Relaxed structures: amorphous Sn51Zn22W20Ga7 oxide

A learned potential made each cell by melting and quenching, and DFT then relaxed it at 0 K.

A cell of the glass, with its volume free (Ga2O65Sn17W7Zn7), relaxed in r2SCAN+rVV10:
98
Lattice="10.6958 0 0 0 10.6958 0 0 0 10.6958" pbc="T T T"
O 9.621 7.582 0.029
Sn 5.699 0.103 0.243
Sn 9.284 1.261 0.174
O 6.257 3.666 0.244
O 4.782 5.83 0.22
O 3.655 0.002 0.302
Ga 2.881 9.018 0.283
O 3.272 3.317 0.369
Sn 10.58 5.871 0.634
W 6.528 5.417 0.855
Sn 7.74 8.342 0.918
Zn 1.468 2.724 1.001
O 9.102 10.121 0.963
O 8.404 5.055 1.135
O 0.15 4.092 1.42
Sn 10.629 8.884 1.448
O 0.149 1.314 1.717
O 8.484 2.305 1.67
O 6.088 9.443 1.73
O 3.227 8.087 1.822
O 5.54 1.421 1.883
O 0.76 7.142 1.953
Sn 4.378 3.044 2.066
O 6.812 6.83 2.24
O 5.749 4.575 2.43
O 2.624 5.232 2.358
O 2.498 2.206 2.587
O 8.941 8.305 2.56
Sn 9.322 3.823 2.786
O 1.081 9.911 2.826
Zn 7.193 1.724 3.031
W 2.622 6.859 3.088
W 0.511 0.831 3.445
Sn 5.488 9.604 3.64
O 9.514 5.594 3.661
O 0.173 2.816 3.909
Sn 8.153 6.979 3.886
O 4.167 6.777 4.014
O 9.671 0.303 4.137
O 4.256 3.388 4.067
O 8.048 3.053 4.155
O 3.691 9.878 4.244
O 6.786 0.303 4.279
Sn 2.239 3.26 4.332
Zn 5.271 5.134 4.281
O 1.496 7.645 4.304
O 6.85 8.463 4.53
O 1.8 1.229 4.864
O 1.962 5.131 4.891
O 6.926 5.898 5.142
O 9.312 8.213 5.251
Sn 8.128 9.892 5.412
Zn 8.941 2.522 5.767
Sn 0.468 7.839 6.001
Sn 2.87 10.562 5.969
O 4.44 1.208 6.203
O 1.047 9.76 6.191
O 5.482 4.31 6.301
O 2.932 3.323 6.433
O 8.534 0.807 6.563
O 8.411 4.193 6.731
O 2.492 7.258 6.739
Sn 2.03 5.157 6.899
O 0.21 6.003 6.878
W 4.707 2.792 7.016
W 7.178 5.387 6.972
O 4.07 9.256 6.982
O 10.563 2.853 7.115
O 7.226 9.387 7.2
O 5.625 7.049 7.479
O 8.192 6.752 7.623
O 6.5 2.248 7.717
W 3.966 7.659 7.789
O 10.592 8.394 7.946
O 2.181 0.429 8.016
O 3.568 5.666 8.193
Sn 7.325 0.358 8.253
Sn 0.531 10.137 8.522
O 6.57 4.772 8.589
Zn 9.921 6.771 8.577
Zn 7.002 7.991 8.633
O 4.137 2.847 8.694
O 1.661 4.055 8.722
W 10.601 3.396 8.787
O 5.301 0.225 8.948
O 9.478 0.219 9.05
Zn 3.513 0.981 9.252
O 8.876 2.851 9.402
Ga 7.021 3.122 9.372
O 10.018 5.069 9.417
O 3.676 8.16 9.488
O 0.491 2.076 9.977
O 7.028 9.368 10.01
Sn 3.154 5.06 10.087
O 7.269 1.251 10.169
O 1.617 6.233 10.319
O 7.066 6.817 10.387
O 1.133 9.499 10.497

A cell of the glass, with its volume free (Ga2O66Sn17W7Zn8), relaxed in r2SCAN+rVV10:
100
Lattice="10.9805 0 0 0 10.9805 0 0 0 10.9805" pbc="T T T"
O 6.037 6.922 0.305
O 6.686 9.479 0.438
O 3.146 5.104 0.646
O 9.968 10.261 0.66
O 0.2 5.496 0.835
O 1.66 2.979 0.929
Sn 3.835 3.095 0.855
O 5.759 3.753 0.887
O 9.432 7.702 1.002
Sn 5.686 0.276 1.055
O 7.976 5.032 1.223
O 3.75 8.687 1.246
O 8.503 2.22 1.345
Zn 7.48 7.806 1.303
O 4.086 1.317 1.728
W 1.4 4.626 1.784
O 1.084 8.097 1.753
Zn 9.531 5.971 1.889
W 10.635 9.207 2.012
Sn 7.249 3.503 2.349
W 2.887 7.792 2.535
O 0.569 10.595 2.638
O 6.391 1.748 2.802
O 3.24 3.709 2.764
O 5.413 10.322 2.811
O 2.038 6.054 2.886
O 0.301 3.982 3.038
O 4.409 6.849 3.038
O 7.393 7.769 3.258
O 9.698 8.765 3.492
O 6.194 4.58 3.793
Sn 4.221 5.028 3.813
Zn 1.178 0.858 3.919
Sn 4.842 1.044 3.886
O 9.443 6.045 3.889
O 2.595 8.783 3.919
Zn 6.655 9.511 3.94
O 8.587 3.553 3.968
O 3.07 0.418 4.414
O 8.204 10.953 4.436
W 8.548 7.456 4.74
Sn 10.386 4.012 4.841
O 0.359 2.245 5.063
O 4.382 2.737 5.103
O 0.839 10.631 5.445
Sn 7.341 4.24 5.466
O 5.761 10.96 5.469
O 6.906 2.274 5.673
O 3.891 5.354 5.66
O 7.232 8.659 5.653
O 0.716 5.099 5.792
O 4.334 8.551 5.782
O 9.781 7.902 5.941
W 7.734 0.71 5.956
O 7.779 6.187 5.978
Sn 2.832 10.117 5.984
Zn 3.154 7.001 6.244
Zn 0.026 9.152 6.416
O 9.282 1.272 6.603
O 9.074 4.116 6.575
O 1.853 8.491 6.731
Sn 0.411 1.21 6.825
W 4.52 3.276 6.847
Sn 5.745 9.352 6.929
O 5.996 4.358 6.962
O 2.404 0.899 7.176
O 2.975 3.769 7.52
O 7.206 10.748 7.556
Sn 0.92 4.766 7.722
Ga 8.774 5.635 7.701
O 4.901 1.838 7.836
O 4.01 10.087 7.79
O 10.896 10.495 7.793
O 2.356 6.224 7.924
O 0.451 2.778 8.074
O 10.438 6.077 8.326
Zn 1.895 8.053 8.629
O 6.189 8.773 8.851
Sn 3.424 0.664 8.966
O 7.962 6.116 9.265
O 9.1 9.025 9.339
O 5.046 4.795 9.369
O 9.147 0.684 9.519
O 1.517 4.483 9.64
Sn 3.262 5.52 9.629
Sn 7.56 10.187 9.556
O 7.725 3.438 9.736
O 3.512 7.529 9.711
Sn 10.782 10.264 9.739
O 1.404 0.635 9.872
Zn 9.881 7.287 9.932
O 0.629 8.465 9.929
O 3.305 2.405 9.997
Ga 1.237 2.593 9.96
O 4.499 10.582 10.414
W 8.703 2.193 10.545
O 10.371 2.787 10.493
Sn 6.671 5.154 10.49
Sn 4.985 8.51 10.533
O 6.953 0.931 10.583

A cell of the glass, with its volume free (Ga2O68Sn18W7Zn8), relaxed in r2SCAN+rVV10:
103
Lattice="11.1973 0 0 0 11.1973 0 0 0 11.1973" pbc="T T T"
Ga 9.526 1.37 0.028
Zn 9.529 4.372 0.017
O 4.082 1.104 0.344
O 0.329 7.164 0.366
O 2.574 5.982 0.63
Sn 4.55 10.394 0.583
Zn 9.613 7.362 1.014
Sn 5.884 2.19 1.155
O 6.228 5.513 1.282
O 10.094 2.682 1.392
O 8.98 5.487 1.427
Zn 0.723 3.458 1.516
O 7.494 9.116 1.512
O 6.109 0.216 1.591
O 8.876 0.52 1.821
W 1.337 6.636 1.83
O 4.725 8.994 1.913
O 7.42 3.279 2
O 1.866 8.352 2.33
W 7.475 5.238 2.516
O 1.887 2.302 2.577
O 4.582 2.938 2.597
O 0.769 5.128 2.602
W 7.618 10.461 2.647
O 10.612 7.461 2.661
Sn 8.906 2.194 3.033
O 3.114 6.41 3.166
O 7.877 6.873 3.254
Sn 3.612 8.417 3.349
O 9.015 9.797 3.642
O 7.309 1.12 3.655
W 3.238 2.263 3.727
O 4.119 0.669 3.828
O 8.951 4.039 3.878
O 6.347 10.038 3.915
O 6.308 4.883 3.981
Sn 9.421 7.921 4.145
Sn 4.513 5.586 4.299
O 2.576 9.636 4.618
O 4.83 7.612 4.72
O 3.632 3.837 4.831
O 9.843 1.385 4.889
Sn 5.855 0.531 4.965
O 2.31 1.878 5.34
O 11.02 8.721 5.292
O 0.607 4.139 5.477
O 9.585 6.356 5.456
Sn 9.907 4.392 5.584
O 6.004 2.321 5.784
O 8.082 8.211 5.825
W 1.48 8.968 5.885
O 7.809 11.181 5.97
O 4.736 5.575 6.336
O 2.242 7.44 6.288
O 5.22 10.483 6.377
W 9.153 0.966 6.546
Zn 4.355 7.475 6.604
O 9.12 2.906 6.708
Zn 6.832 9.475 6.707
Sn 1.697 3.159 6.788
Sn 5.05 3.669 6.759
W 8.598 6.959 7.145
O 1.577 10.102 7.259
O 9.034 5.142 7.456
O 10.185 11.013 7.505
O 3.496 2.977 7.76
O 0.548 1.911 7.858
O 7.064 6.952 7.947
O 9.85 7.879 8.03
Zn 4.195 10.636 8.011
O 8.033 1.458 8.128
O 4.431 8.635 8.061
O 6.26 4 8.296
O 1.053 4.397 8.339
O 7.66 9.82 8.433
Sn 8.187 3.5 8.558
Sn 0.835 0.147 8.791
O 5.32 1.01 8.791
O 2.798 0.395 9.029
O 2.039 7.124 9.349
Sn 9.422 9.391 9.332
O 4.069 5.525 9.415
Sn 7.048 0.296 9.556
Ga 0.401 2.953 9.61
Sn 3.847 2.031 9.725
Sn 3.976 7.635 9.691
O 0.169 9.678 9.657
O 9.67 2.946 9.786
Sn 2.064 5.179 9.958
O 7.862 4.82 10.104
O 2.319 3.134 10.293
Sn 5.903 5.117 10.275
O 0.177 1.206 10.435
O 5.911 9.992 10.393
O 8.906 11.017 10.365
O 5.718 7.127 10.506
O 8.836 8.016 10.624
Zn 1.328 8.5 10.569
O 3.196 9.181 10.77
O 7.384 1.82 10.881
O 5.102 3.37 10.863
O 0.341 4.415 10.956
Zn 6.993 8.433 10.959

A cell of the glass, with its volume free (Ga4O65Sn17W6Zn7), relaxed in r2SCAN+rVV10:
99
Lattice="10.8663 0 0 0 10.8663 0 0 0 10.8663" pbc="T T T"
O 2.424 0.09 0.206
O 0.923 2.668 0.178
W 2.052 4.079 0.325
O 10.397 6.573 0.279
O 7.337 4.516 0.429
O 3.444 5.718 0.6
Sn 8.334 6.378 0.601
O 9.463 0.703 0.725
Sn 0.617 0.7 0.806
O 4.263 8.39 0.823
O 4.967 0.409 0.945
O 7.181 2.141 1.125
O 8.468 8.268 1.244
O 7.198 10.168 1.342
Sn 0.468 8.079 1.419
Ga 3.574 10.043 1.352
O 6.432 6.961 1.583
O 1.369 4.481 2.024
W 7.968 3.788 2.139
Sn 4.181 6.815 2.148
O 0.562 9.951 2.12
W 6.315 0.952 2.304
O 8.692 5.451 2.344
O 9.514 2.9 2.435
O 2.175 7.463 2.431
W 6.88 8.594 2.509
O 1.165 1.536 2.628
O 5.027 1.889 3.071
O 3.077 10.222 3.127
O 10.61 7.411 3.216
O 5.862 10.121 3.196
Ga 0.328 3.124 3.297
O 6.875 3.77 3.47
Sn 1.326 6.017 3.517
O 5.284 7.861 3.475
O 7.65 1.05 3.572
O 3.462 5.585 3.582
O 8.027 8.456 3.81
Sn 1.232 10.734 3.94
O 10.837 4.745 4.193
Zn 3.664 2.079 4.318
Zn 4.411 9.429 4.296
O 9.984 10.361 4.387
O 2.328 3.506 4.55
Ga 10.006 8.492 4.628
O 10.757 2.031 4.845
Sn 8.962 1.081 5.176
O 1.124 9.052 5.185
O 2.372 0.953 5.317
O 1.654 6.384 5.538
Sn 3.397 5.103 5.564
O 4.893 1.743 5.934
O 8.117 2.699 5.942
O 5.32 4.731 5.947
Zn 10.568 5.612 5.991
O 9.537 7.292 5.959
O 3.946 9.597 6.065
Sn 1.285 2.815 6.193
O 4.061 6.965 6.191
Sn 6.301 3.097 6.438
O 7.594 10.855 6.444
Sn 2.446 8.254 6.526
O 10.019 0.572 6.937
O 10.799 4 6.98
Sn 3.646 0.509 7.066
O 2.816 3.916 7.075
O 6.9 8.323 7.062
O 7.293 5.632 7.297
Sn 5.512 6.602 7.517
O 1.551 1.493 7.647
Sn 8.516 7.18 7.736
O 2.22 10.021 7.801
W 7.056 10.056 7.925
O 10.802 9.04 7.98
W 0.452 10.843 7.988
O 5.388 10.513 8.077
O 10.202 6.285 8.345
O 2.156 7.257 8.256
O 6.225 3.32 8.438
O 3.967 1.696 8.625
Zn 4.094 3.622 8.607
Zn 10.6 4.338 8.83
O 4.486 5.493 8.893
O 4.995 8.024 8.865
O 8.258 8.84 9.014
Ga 7.414 4.475 9.26
Sn 0.434 7.595 9.349
O 7.744 0.274 9.386
O 9 3.508 9.441
O 0.026 0.555 9.587
O 7.729 6.329 9.578
O 1.432 4.947 9.757
Sn 3.595 7.12 9.911
Zn 8.562 1.925 10.335
Zn 3.933 1.251 10.422
O 1.861 7.889 10.698
O 10.542 9.108 10.661
Sn 8.69 9.868 10.793
O 3.564 3.18 10.86

A cell of the glass, with its volume free (Ga2O65Sn17W7Zn7), relaxed in r2SCAN+rVV10:
98
Lattice="10.8636 0 0 0 10.8636 0 0 0 10.8636" pbc="T T T"
O 9.683 6.976 0.13
W 4.317 10.042 0.059
O 4.511 8.22 0.195
Sn 1.995 2.177 0.273
O 8.91 4.299 0.381
W 8.845 8.494 0.442
O 10.073 9.841 0.351
Sn 10.563 5.232 0.944
O 6.651 2.058 0.951
O 5.942 4.794 0.969
Sn 3.001 7.183 0.977
O 3.58 2.711 1.319
O 0.705 3.477 1.433
Sn 0.949 9.831 1.426
O 5.226 10.568 1.447
Sn 7.537 3.672 1.597
O 1.278 6.417 1.672
O 0.98 0.928 1.779
Zn 5.078 1.639 2.048
Zn 4.161 4.488 1.982
O 8 8.247 2.011
O 2.84 9.292 2.044
O 3.811 6.345 2.65
O 8.727 10.654 2.702
O 9.001 2.464 2.769
O 9.969 5.857 2.844
O 10.778 8.626 2.793
Sn 0.186 2.369 3.082
O 7.388 4.61 3.331
O 6.599 1.653 3.515
O 4.093 0.686 3.589
O 4.849 3.519 3.551
Sn 0.764 6.855 3.614
Sn 8.938 8.946 3.734
W 8.206 1.103 3.906
Sn 3.428 9.712 4.001
O 1.886 2.744 4.084
O 2.258 8.032 4.261
O 4.828 8.224 4.307
O 10.336 0.94 4.393
Sn 8.897 5.327 4.549
O 2.123 5.491 4.543
O 10.434 3.845 4.571
Sn 3.786 2.298 4.682
W 3.748 6.614 4.696
O 1.796 10.765 4.703
O 8.145 7.387 4.776
O 7.543 10.073 4.811
Ga 6.251 4.007 4.86
O 5.124 5.569 5.101
O 10.532 6.537 5.327
O 10.225 9.403 5.442
Zn 6.489 8.36 5.492
O 8.183 1.462 5.679
Sn 1.184 3.896 5.737
W 0.511 0.161 5.919
O 7.711 4.516 5.875
O 4.076 10.223 5.937
O 5.389 2.665 5.997
O 2.977 3.232 6.304
O 3.386 7.106 6.362
O 0.732 1.845 6.554
Ga 8.012 10.67 6.631
Sn 9.746 7.804 6.728
O 8.129 8.897 7.173
O 5.584 8.561 7.287
O 1.344 10.095 7.259
O 6.401 0.274 7.407
O 9.74 0.297 7.425
O 0.925 4.905 7.412
W 4.783 10.316 7.573
O 8.782 6.369 7.733
Sn 4.341 2.925 7.767
O 3.877 1.029 7.942
Zn 4.436 7.05 8.01
O 9.6 3.21 8.243
O 4.088 4.89 8.218
Zn 7.358 7.568 8.449
O 10.782 8.064 8.38
Zn 9.989 5.141 8.456
W 9.88 1.577 8.783
Sn 1.695 8.698 8.751
O 3.585 9.435 8.83
O 2.639 6.975 8.917
Sn 2.168 5.028 9.043
O 5.941 6.532 9.139
O 5.771 3.094 9.186
O 2.63 3.09 9.42
O 8.455 1.151 9.705
O 5.516 10.699 9.711
O 0.436 1.457 9.874
Zn 6.569 1.5 10.002
Sn 5.303 4.917 9.99
O 0.411 5.098 9.961
O 7.654 8.739 10.051
O 2.845 0.275 10.833
O 1.666 8.612 10.805
O 3.437 5.421 10.859

A cell of the glass, with its volume free (Ga2O68Sn18W7Zn8), relaxed in r2SCAN+rVV10:
103
Lattice="10.98 0 0 0 10.98 0 0 0 10.98" pbc="T T T"
O 2.87 7.605 0.045
O 1.306 10.9 0.156
O 7.929 7.191 0.274
O 9.976 9.538 0.272
Sn 5.479 0.53 0.493
Sn 8.257 2.981 0.629
O 9.773 1.614 0.7
O 5.073 6.24 0.7
O 6.793 9.793 1.02
O 4.843 3.649 1.234
O 10.444 7.184 1.242
O 3.911 10.409 1.159
O 2.316 2.734 1.273
O 7.325 4.655 1.344
O 9.918 4.373 1.397
O 1.622 5.698 1.452
Zn 1.525 0.942 1.741
Sn 8.786 6.084 1.756
O 1.461 8.73 1.894
W 5.546 5.115 2.006
Sn 2.939 7.231 2.029
W 10.6 8.858 2.14
Sn 0.871 3.979 2.172
O 10.811 10.691 2.418
O 5.23 1.131 2.541
O 8 2.319 2.557
O 8.751 8.76 2.594
O 6.853 6.587 2.745
O 4.562 8.423 2.688
Sn 6.674 8.554 2.659
Sn 9.615 1.249 2.793
Sn 3.886 2.641 2.936
O 0.316 2.205 2.99
O 4.087 5.852 2.991
Sn 4.193 10.369 3.187
O 2.708 0.897 3.342
O 2.449 3.89 3.589
O 5.408 3.922 3.635
O 9.248 6.424 3.669
O 2.105 7.095 3.912
O 0.067 4.589 4.047
O 0.008 8.562 3.989
Zn 6.957 2.878 4.116
O 6.139 9.918 4.077
O 8.867 0.221 4.296
O 8.252 4.214 4.689
Sn 2.876 5.435 4.724
O 3.003 9.873 4.8
Ga 1.663 8.564 4.945
W 9.679 5.222 4.956
Zn 9.952 9.73 5.045
O 3.761 2.251 5.227
O 6.355 1.622 5.415
Sn 2.324 0.825 5.455
Sn 7.305 10.848 5.553
O 4.144 6.588 5.696
O 0.548 10.684 5.747
O 8.377 9.084 5.914
O 1.564 5.13 6.167
O 9.934 6.668 6.159
O 1.172 2.135 6.456
O 6.782 6.609 6.496
O 9.807 4.055 6.687
O 5.189 4.36 6.721
O 1.472 8.123 6.696
O 8.684 0.802 6.88
Sn 4.966 2.283 6.869
O 3.932 0.299 6.996
Sn 10.626 1.103 7.081
W 5.153 6.084 7.171
Sn 8.409 7.526 7.164
O 6.421 10.595 7.367
O 4.95 8.337 7.516
Sn 1.484 6.331 7.683
W 4.682 9.954 8.141
O 3.436 2.771 8.216
O 3.415 6.248 8.174
O 6.353 2.253 8.265
O 8.785 5.836 8.34
Zn 1.226 9.202 8.291
Ga 7.512 0.882 8.43
W 9.734 4.179 8.476
O 0.1 10.722 8.487
O 9.851 2.304 8.685
O 7.763 8.281 8.837
O 0.364 4.826 8.864
O 3.034 9.688 8.939
O 5.714 5.985 8.968
O 0.702 7.455 9.138
O 8.551 10.931 9.646
O 5.548 10.301 9.714
O 1.164 2.177 9.812
Zn 7.418 6.026 9.788
W 2.829 2.781 9.926
O 8.483 4.114 9.964
Zn 3.956 6.174 10.071
Sn 10.572 0.416 10.295
O 2.886 4.534 10.26
O 4.025 1.565 10.535
Sn 8.121 9.148 10.562
O 6.918 1.715 10.902
Zn 0.943 6.691 10.879
Zn 2.659 9.568 10.918
